Relaxed structures from a DFT study of the Al vacancy at the threading screw (c-type) dislocation in AlN (P63mc)

They can include metastable forms and reference structures, such as a clean host or a free molecule. Learned potentials proposed many of the starting structures, and made any amorphous part.

The defect in the dipole's cell (Al335N336, charge +3), relaxed in r2SCAN:
671
Lattice="17.0646 -18.8737 2.4891 20.2065 18.8737 -2.4891 0 0 9.9566" pbc="T T T"
N 26.638 11.674 -1.413
N 17.335 11.727 -1.317
N 15.729 14.473 -1.3
N 20.436 11.708 -1.193
N 23.541 11.693 -1.229
N 18.859 14.433 -1.068
Al 14.226 9.893 -1.014
N 21.987 14.407 -1.035
Al 26.667 9.876 -0.871
Al 15.797 7.227 -0.822
Al 17.334 9.909 -0.763
Al 15.753 12.608 -0.834
N 20.436 17.111 -0.777
Al 25.106 7.195 -0.745
Al 23.555 9.889 -0.687
Al 25.115 12.576 -0.67
Al 17.344 4.506 -0.559
Al 18.891 7.201 -0.647
Al 21.998 7.195 -0.621
Al 20.443 9.895 -0.648
Al 18.88 12.597 -0.607
Al 22 12.585 -0.564
Al 20.445 4.501 -0.47
Al 23.552 4.5 -0.521
Al 17.295 15.292 -0.479
Al 20.443 15.277 -0.37
Al 18.899 1.807 -0.237
Al 22 1.806 -0.228
N 34.302 1.77 -0.219
N 4.907 4.515 -0.104
Al 1.792 0.886 0.105
Al 4.894 0.887 0.096
N 30.959 1.593 0.138
N 7.977 4.626 0.097
Al 14.122 -0.928 0.196
Al 7.938 0.934 0.25
Al 35.933 0.876 0.167
N 9.332 2.081 0.172
N 32.765 4.427 0.229
N 28.312 -1.886 0.257
Al 26.633 -0.881 0.317
Al 32.737 0.843 0.295
N 9.597 7.225 0.402
Al 15.768 -3.586 0.49
Al 25.092 -3.58 0.538
Al 6.453 3.603 0.482
N 11.064 -4.511 0.6
N 11.158 4.515 0.587
N 11.155 9.919 0.55
N 29.75 -4.545 0.7
Al 11.063 1.5 0.671
N 29.684 4.457 0.68
Al 12.666 -3.535 0.822
Al 7.978 6.359 0.808
N 12.707 7.218 0.762
Al 26.626 -6.288 0.898
Al 31.257 3.493 0.942
Al 9.447 3.778 0.881
N 28.184 7.17 0.883
N 14.254 9.913 0.887
Al 28.16 -3.668 0.978
N 12.874 1.964 1.035
N 26.631 9.865 1.03
N 7.973 -4.492 1.059
N 30.718 -1.731 1.123
N 26.632 4.473 1.138
N 14.282 4.559 1.096
N 15.815 7.219 1.079
N 17.355 9.91 1.138
N 15.803 12.608 1.067
Al 11.129 -6.293 1.18
N 9.559 -1.739 1.224
Al 11.115 6.31 1.167
N 25.084 7.177 1.153
N 23.539 9.891 1.214
N 25.086 12.591 1.232
Al 9.57 -9.001 1.323
Al 29.721 -6.315 1.3
N 29.31 -1.22 1.305
N 28.146 1.772 1.318
N 17.348 4.476 1.342
Al 29.772 6.27 1.282
N 18.899 7.188 1.254
N 21.994 7.183 1.281
Al 12.667 9.002 1.323
N 20.444 9.9 1.253
N 18.894 12.617 1.294
N 21.991 12.602 1.336
N 4.891 -4.478 1.353
N 20.446 4.472 1.433
N 23.546 4.469 1.379
N 17.337 15.336 1.427
Al 9.563 -3.621 1.512
N 6.423 -1.776 1.532
Al 29.663 0.708 1.511
Al 28.219 8.975 1.47
Al 14.22 11.685 1.483
N 20.444 15.309 1.529
Al 8.014 -6.305 1.554
Al 31.156 -3.564 1.577
N 15.774 1.748 1.575
N 25.088 1.758 1.565
Al 12.703 3.683 1.556
Al 28.214 3.651 1.642
Al 14.233 6.346 1.576
Al 26.657 6.302 1.648
Al 15.783 9.006 1.627
N 3.341 -1.769 1.679
N 34.352 -1.718 1.662
N 18.889 1.766 1.665
N 22.001 1.765 1.674
Al 25.102 8.981 1.722
Al 26.651 11.647 1.669
Al 17.331 6.297 1.814
Al 18.889 8.989 1.804
Al 21.996 8.989 1.838
Al 17.34 11.679 1.761
Al 23.553 11.681 1.849
Al 15.805 14.323 1.771
Al 6.466 -3.611 1.92
Al 15.77 3.605 1.912
Al 20.439 6.293 1.912
Al 23.547 6.293 1.862
Al 20.445 11.685 1.882
N 17.315 -0.934 1.986
N 20.451 -0.926 1.976
N 23.587 -0.931 2.008
N 1.785 0.926 2.006
N 4.894 0.932 2.002
Al 25.098 3.607 1.96
Al 18.898 14.376 2.003
Al 22.006 14.375 2.042
Al 3.355 -3.601 2.085
N 14.101 -0.98 2.116
N 7.942 0.944 2.115
N 35.927 0.935 2.068
Al 18.881 3.599 2.072
Al 21.99 3.599 2.087
Al 7.882 -0.884 2.224
N 26.691 -0.934 2.165
Al 10.669 -0.715 2.204
Al 14.137 0.943 2.183
N 32.764 1.037 2.207
N 18.852 -14.379 2.343
N 18.88 -3.613 2.256
N 22.006 -3.606 2.275
Al 4.895 -0.909 2.342
Al 17.317 0.907 2.331
Al 26.572 0.915 2.267
Al 20.485 17.065 2.312
N 15.713 -14.398 2.443
N 20.434 -6.291 2.439
N 15.754 -3.625 2.386
N 25.13 -3.599 2.433
Al 1.808 -0.907 2.392
Al 35.995 -0.898 2.411
Al 20.431 0.908 2.364
Al 23.532 0.911 2.358
N 10.974 1.003 2.434
N 6.47 3.629 2.389
N 17.299 -11.699 2.522
N 20.42 -11.675 2.489
N 18.868 -8.992 2.522
N 17.315 -6.308 2.491
N 23.557 -6.281 2.539
Al 33.035 -0.732 2.459
N 23.523 -11.628 2.606
N 15.751 -9.022 2.635
N 21.983 -8.965 2.554
N 14.169 -11.718 2.702
N 25.109 -8.96 2.737
N 14.203 -6.352 2.69
N 12.636 -3.69 2.728
Al 15.745 -1.773 2.723
Al 18.877 -1.784 2.659
Al 21.997 -1.78 2.675
Al 3.355 1.788 2.685
N 9.552 3.706 2.74
N 8.024 6.34 2.708
N 26.673 -6.26 2.799
Al 25.108 -1.774 2.799
Al 6.435 1.791 2.777
Al 34.431 1.828 2.836
N 31.258 3.593 2.839
Al 17.308 -15.295 2.892
Al 20.418 -15.29 2.863
N 12.633 -9.013 2.89
Al 20.432 -4.475 2.91
N 28.241 -3.565 2.856
Al 18.872 -12.594 3.04
N 11.066 -11.711 3.008
Al 17.327 -4.484 2.963
Al 23.54 -4.471 3.001
Al 28.298 -1.714 2.982
Al 9.492 1.857 3.045
Al 4.909 4.495 2.971
Al 14.189 -15.311 3.064
Al 15.763 -12.605 3.146
Al 21.971 -12.576 3.082
Al 17.327 -9.903 3.148
Al 20.426 -9.881 3.109
Al 18.879 -7.185 3.07
Al 21.979 -7.168 3.098
N 11.08 -6.314 3.081
N 11.156 6.291 3.068
Al 23.519 -9.853 3.223
N 9.53 -9.007 3.221
Al 15.784 -7.217 3.193
N 29.778 -6.245 3.202
Al 14.241 -4.546 3.173
Al 7.976 4.532 3.227
N 29.737 6.269 3.183
N 12.704 8.989 3.224
Al 14.217 -9.912 3.33
Al 25.083 -7.166 3.278
Al 26.637 -4.46 3.285
Al 12.725 -1.965 3.313
Al 32.868 4.494 3.287
Al 12.649 -12.624 3.396
N 9.421 -3.729 3.382
Al 31.332 1.837 3.353
N 28.189 8.968 3.371
N 14.257 11.69 3.382
Al 26.63 -9.865 3.477
Al 12.675 -7.213 3.478
N 7.953 -6.338 3.455
N 31.339 -3.513 3.487
N 29.696 0.868 3.475
N 12.671 3.531 3.455
N 28.156 3.636 3.499
N 14.248 6.283 3.471
N 26.628 6.282 3.547
Al 9.563 7.202 3.473
N 15.803 8.989 3.527
Al 11.118 -9.909 3.628
Al 28.181 -7.173 3.601
N 25.083 8.975 3.623
Al 11.116 9.893 3.629
N 26.63 11.66 3.57
Al 11.099 -4.52 3.665
Al 11.074 4.503 3.684
N 17.347 6.274 3.713
N 18.9 8.982 3.706
N 21.993 8.983 3.739
N 17.358 11.684 3.661
N 15.826 14.351 3.667
Al 9.564 -7.216 3.839
Al 29.723 -4.476 3.791
N 6.424 -3.579 3.83
N 10.964 -1.376 3.798
N 15.789 3.566 3.803
Al 29.786 4.513 3.788
N 20.445 6.274 3.813
N 23.539 6.27 3.763
N 20.446 11.696 3.783
N 23.542 11.694 3.75
N 25.091 3.565 3.861
Al 12.659 7.195 3.851
N 18.897 14.404 3.902
N 21.998 14.406 3.944
N 3.333 -3.573 3.986
N 18.891 3.573 3.97
N 21.993 3.57 3.986
Al 28.219 7.191 3.959
Al 14.219 9.883 3.966
N 7.902 -0.867 4.071
N 14.13 0.866 4.098
N 26.594 0.87 4.121
Al 28.116 1.891 4.122
Al 14.198 4.489 4.149
Al 26.66 9.87 4.113
Al 7.966 -4.598 4.174
Al 9.287 -2.057 4.204
N 4.88 -0.875 4.243
N 17.317 0.875 4.224
Al 26.642 4.538 4.24
Al 15.773 7.192 4.156
Al 25.099 7.198 4.235
Al 17.336 9.878 4.222
Al 15.787 12.54 4.171
N 20.454 17.106 4.211
N 1.802 -0.875 4.291
N 35.998 -0.864 4.305
N 32.965 -0.793 4.274
N 20.442 0.88 4.262
N 23.55 0.881 4.256
Al 12.464 1.767 4.256
Al 18.883 7.188 4.332
Al 20.443 9.887 4.331
Al 23.552 9.89 4.293
Al 25.115 12.579 4.309
Al 4.901 -4.505 4.431
Al 17.314 4.493 4.417
Al 21.993 7.193 4.359
Al 18.894 12.576 4.374
Al 22.004 12.583 4.416
Al 31.662 -2.018 4.458
Al 20.434 4.497 4.509
Al 23.545 4.501 4.456
Al 17.346 15.245 4.514
N 15.814 -1.828 4.62
N 18.91 -1.81 4.559
N 22.037 -1.801 4.575
N 3.377 1.815 4.585
Al 15.71 1.801 4.595
Al 20.456 15.272 4.614
Al 6.436 -1.808 4.669
N 25.195 -1.793 4.69
N 6.515 1.816 4.679
Al 18.866 1.806 4.734
Al 25.094 1.823 4.684
N 34.444 1.835 4.726
N 17.301 -15.26 4.792
N 20.42 -15.257 4.764
N 20.456 -4.491 4.811
Al 3.359 -1.808 4.766
Al 34.503 -1.816 4.778
Al 21.985 1.809 4.754
N 18.873 -12.575 4.94
N 17.337 -4.511 4.864
N 23.586 -4.479 4.902
N 9.696 1.866 4.903
N 4.936 4.509 4.875
N 14.184 -15.24 4.958
N 15.753 -12.578 5.045
N 21.987 -12.559 4.984
N 17.326 -9.9 5.048
N 20.438 -9.875 5.011
N 18.888 -7.193 4.971
N 22.006 -7.172 5
N 28.501 -1.709 4.989
N 23.551 -9.854 5.124
N 15.785 -7.241 5.093
N 14.267 -4.624 5.07
N 12.916 -2.081 5.147
Al 17.354 -0.885 5.058
Al 20.454 -0.883 5.052
Al 23.575 -0.873 5.087
Al 1.831 0.891 5.086
Al 4.939 0.885 5.086
Al 36.017 0.897 5.147
N 8.056 4.528 5.118
Al 17.322 -17.081 5.203
N 14.199 -9.905 5.23
N 25.126 -7.168 5.179
N 26.708 -4.467 5.182
Al 14.309 -0.932 5.221
Al 26.741 -0.855 5.161
Al 8.13 0.928 5.181
N 31.455 1.951 5.204
N 32.857 4.532 5.191
N 12.632 -12.59 5.291
Al 18.891 -3.58 5.335
Al 18.876 -14.388 5.42
N 26.667 -9.87 5.376
N 12.645 -7.221 5.38
Al 21.996 -3.572 5.352
Al 32.982 0.942 5.372
N 9.61 7.213 5.371
Al 15.776 -14.381 5.522
N 11.086 -9.91 5.528
N 28.225 -7.181 5.496
Al 20.435 -6.273 5.517
Al 15.792 -3.601 5.452
Al 25.097 -3.561 5.518
Al 6.48 3.588 5.477
N 11.153 9.911 5.527
Al 17.33 -11.694 5.6
Al 20.427 -11.68 5.566
Al 18.881 -8.984 5.598
Al 21.978 -8.966 5.634
Al 17.337 -6.292 5.564
Al 23.538 -6.267 5.619
N 11.086 -4.513 5.565
Al 11.186 -1.5 5.649
Al 29.888 1.149 5.631
N 11.18 4.512 5.578
Al 23.515 -11.657 5.693
Al 15.787 -9.015 5.714
N 9.533 -7.214 5.74
N 29.795 -4.484 5.687
N 29.758 4.498 5.682
N 12.704 7.208 5.748
Al 14.221 -11.696 5.777
Al 25.083 -8.969 5.815
Al 14.265 -6.356 5.783
Al 9.58 3.536 5.803
Al 8.018 6.304 5.779
Al 26.636 -6.273 5.877
Al 12.798 -3.777 5.856
Al 28.18 -3.572 5.906
N 28.192 7.186 5.859
N 14.251 9.915 5.865
Al 12.674 -9.005 5.968
N 9.373 -1.963 6.018
N 28.232 1.84 6.011
Al 31.396 3.661 5.975
N 14.27 4.494 6.032
N 26.642 9.888 6.012
Al 11.122 -11.69 6.09
Al 11.127 -6.309 6.145
N 7.961 -4.557 6.079
N 26.653 4.493 6.135
N 15.807 7.204 6.052
N 25.093 7.186 6.135
N 17.35 9.912 6.121
N 15.792 12.627 6.069
N 31.459 -1.942 6.232
N 12.687 1.74 6.196
Al 11.113 6.292 6.158
N 18.899 7.191 6.233
N 20.446 9.901 6.233
N 23.543 9.897 6.193
N 25.096 12.603 6.209
Al 9.571 -9 6.299
Al 29.725 -6.301 6.266
N 4.893 -4.473 6.332
Al 29.788 -1.297 6.314
N 17.349 4.482 6.32
Al 29.782 6.298 6.266
N 21.998 7.184 6.26
Al 12.668 8.996 6.303
N 18.893 12.615 6.273
N 21.994 12.606 6.316
N 20.453 4.475 6.411
N 23.56 4.467 6.358
Al 28.225 8.989 6.449
N 17.327 15.311 6.407
Al 9.541 -3.682 6.538
N 15.823 1.777 6.5
Al 12.681 3.621 6.486
Al 28.244 3.611 6.526
Al 14.227 6.304 6.53
Al 14.212 11.691 6.463
N 20.437 15.305 6.512
Al 8.008 -6.345 6.557
N 6.473 -1.747 6.566
N 18.907 1.771 6.636
N 25.161 1.757 6.583
Al 26.669 6.31 6.628
Al 15.778 8.999 6.601
Al 26.672 11.682 6.647
Al 31.311 -3.737 6.662
N 3.359 -1.765 6.668
N 34.426 -1.778 6.654
N 22.022 1.769 6.654
Al 25.11 8.993 6.7
Al 17.328 11.694 6.741
Al 17.332 6.3 6.791
Al 23.555 6.295 6.838
Al 18.887 8.994 6.783
Al 21.999 8.992 6.816
Al 23.56 11.689 6.826
Al 15.742 14.395 6.762
Al 6.473 -3.605 6.9
Al 15.778 3.611 6.889
Al 25.124 3.611 6.939
Al 20.442 6.296 6.89
Al 20.444 11.69 6.861
N 17.357 -0.932 6.964
N 20.468 -0.924 6.954
N 23.596 -0.924 6.984
N 1.814 0.926 6.986
N 4.939 0.935 6.981
N 35.981 0.923 7.044
Al 18.888 3.603 7.046
Al 18.879 14.382 6.984
Al 22.006 14.381 7.02
N 17.329 -17.056 7.1
Al 3.361 -3.599 7.07
N 14.307 -0.943 7.086
N 26.766 -0.936 7.066
N 8.15 0.981 7.102
Al 22 3.602 7.065
N 18.892 -3.613 7.236
Al 8.111 -0.943 7.169
Al 11.576 0.72 7.178
Al 14.365 0.885 7.194
N 32.943 0.885 7.222
Al 26.756 0.952 7.175
N 18.877 -14.372 7.321
N 22.011 -3.604 7.252
Al 32.885 -0.96 7.332
Al 4.932 -0.906 7.327
N 30.153 0.333 7.295
Al 17.355 0.91 7.304
Al 20.45 0.911 7.339
Al 23.569 0.916 7.323
Al 20.444 17.068 7.278
N 15.758 -14.37 7.422
N 20.441 -6.293 7.418
N 15.776 -3.627 7.359
N 25.127 -3.586 7.411
N 11.276 -0.997 7.409
Al 1.818 -0.906 7.376
Al 35.984 -0.912 7.4
N 6.491 3.626 7.373
N 17.316 -11.689 7.501
N 20.435 -11.676 7.468
N 18.877 -8.991 7.5
N 21.993 -8.973 7.534
N 17.324 -6.31 7.467
N 23.561 -6.279 7.518
N 23.549 -11.657 7.591
N 15.761 -9.01 7.616
Al 18.9 -1.783 7.642
N 14.196 -11.684 7.68
N 25.113 -8.966 7.715
N 14.219 -6.337 7.684
N 12.692 -3.704 7.716
Al 15.815 -1.789 7.745
Al 22.009 -1.777 7.651
Al 25.134 -1.746 7.727
Al 3.38 1.788 7.66
Al 6.506 1.774 7.713
N 9.608 3.69 7.709
N 8.037 6.35 7.671
Al 20.441 -15.287 7.842
N 26.673 -6.263 7.771
N 28.221 -3.501 7.82
Al 34.457 1.766 7.838
Al 17.338 -15.285 7.874
N 12.639 -8.999 7.868
Al 17.339 -4.49 7.939
Al 20.44 -4.477 7.889
N 31.274 3.473 7.858
Al 14.242 -15.27 8.043
Al 18.884 -12.59 8.02
N 11.083 -11.686 7.992
Al 18.885 -7.186 8.049
N 11.084 -6.288 8.047
Al 23.542 -4.465 7.979
Al 12.755 -1.855 8.019
Al 4.92 4.488 7.953
Al 15.78 -12.587 8.125
Al 21.985 -12.584 8.064
Al 17.335 -9.897 8.129
Al 20.433 -9.883 8.089
Al 21.984 -7.172 8.077
N 29.728 -0.841 8.141
Al 31.32 1.609 8.104
N 11.161 6.313 8.059
Al 23.53 -9.87 8.201
N 9.535 -8.986 8.201
Al 15.794 -7.21 8.181
N 29.761 -6.253 8.161
Al 14.268 -4.53 8.201
Al 26.625 -4.463 8.241
Al 8.004 4.545 8.156
N 29.734 6.226 8.165
N 12.708 9.003 8.202
Al 14.227 -9.893 8.311
Al 25.083 -7.171 8.255
Al 28.102 -1.707 8.279
Al 9.522 1.965 8.295
Al 32.868 4.43 8.291
N 28.193 8.959 8.349
Al 12.684 -12.575 8.38
N 9.571 -3.528 8.437
N 12.823 3.73 8.356
N 14.288 6.339 8.431
N 14.252 11.695 8.361
Al 26.632 -9.878 8.454
Al 12.678 -7.2 8.452
N 7.992 -6.28 8.452
N 31.284 -3.545 8.53
N 28.169 3.494 8.453
N 26.641 6.266 8.527
Al 9.564 7.206 8.456
N 15.813 9.011 8.501
Al 11.122 -9.891 8.61
Al 28.175 -7.183 8.577
Al 11.145 4.518 8.643
N 25.089 8.976 8.599
Al 11.114 9.891 8.606
Al 11.17 -4.501 8.663
Al 29.783 4.446 8.744
N 17.359 6.287 8.694
N 23.545 6.268 8.738
N 18.897 8.998 8.685
N 21.993 8.987 8.717
Al 9.581 -7.194 8.83
Al 29.696 -4.497 8.776
N 6.45 -3.564 8.791
N 11.283 1.378 8.774
N 15.82 3.58 8.799
N 25.099 3.555 8.839
N 20.45 6.279 8.79
Al 12.677 7.212 8.817
N 18.909 3.574 8.946
Al 28.227 7.179 8.941
N 3.343 -3.571 8.968
N 14.345 0.868 9.042
N 22.003 3.569 8.964
Al 8.044 -4.489 9.132
N 8.112 -0.865 9.085
N 26.693 0.828 9.107
Al 14.279 4.597 9.147
Al 9.777 -1.768 9.243
Al 31.08 -1.763 9.238
N 4.922 -0.874 9.22
N 32.741 -0.931 9.237
N 17.372 0.876 9.204
N 20.46 0.877 9.238
N 23.562 0.867 9.219
Al 12.96 2.057 9.179
Al 26.652 4.52 9.201
N 1.788 -0.88 9.274
N 35.918 -0.886 9.296
Al 4.925 -4.492 9.407
N 18.886 -1.809 9.544
Al 28.053 1.958 9.46
Al 6.532 -1.801 9.584
N 15.738 -1.814 9.647
N 22.024 -1.805 9.554
N 25.18 -1.802 9.643
N 3.336 1.812 9.56
N 6.432 1.83 9.609
Al 15.816 1.807 9.635
Al 25.099 1.805 9.624
N 20.433 -15.257 9.742
Al 3.373 -1.804 9.734
Al 34.346 -1.812 9.702
N 17.312 -15.265 9.774
N 17.314 -4.505 9.843
N 20.445 -4.491 9.79
N 14.192 -15.285 9.942
N 18.873 -12.575 9.92
N 23.575 -4.482 9.881
N 12.553 -1.865 9.877
N 15.75 -12.588 10.025
N 21.991 -12.564 9.965
N 17.316 -9.895 10.029
N 20.435 -9.876 9.99
N 18.878 -7.19 9.951
N 21.999 -7.173 9.977
Al 17.318 -0.884 10.047
Al 20.441 -0.885 10.031
N 23.548 -9.856 10.099
N 15.759 -7.215 10.079
N 14.19 -4.528 10.093
N 26.687 -4.5 10.14
Al 23.558 -0.881 10.061
Al 17.337 -17.089 10.184
N 14.19 -9.913 10.213
N 25.117 -7.177 10.155
N 12.626 -12.635 10.284
Al 18.877 -3.58 10.313
Al 21.987 -3.576 10.332
Al 18.881 -14.39 10.398
N 26.665 -9.871 10.355
N 12.63 -7.217 10.351
Al 15.771 -14.397 10.498
Al 20.427 -11.682 10.544
N 11.083 -9.923 10.509
N 28.218 -7.191 10.476
Al 17.324 -6.286 10.547
Al 20.428 -6.273 10.495
Al 17.325 -11.695 10.578
Al 18.876 -8.984 10.578
Al 21.975 -8.967 10.611
Al 23.532 -6.271 10.595
Al 23.521 -11.658 10.663
Al 15.773 -9.004 10.694
N 9.537 -7.209 10.727
Al 14.214 -11.712 10.76
Al 25.079 -8.972 10.792
Al 14.223 -6.306 10.755
Al 12.668 -9.003 10.946
Al 11.116 -11.712 11.068
N 17.269 -17.074 12.086
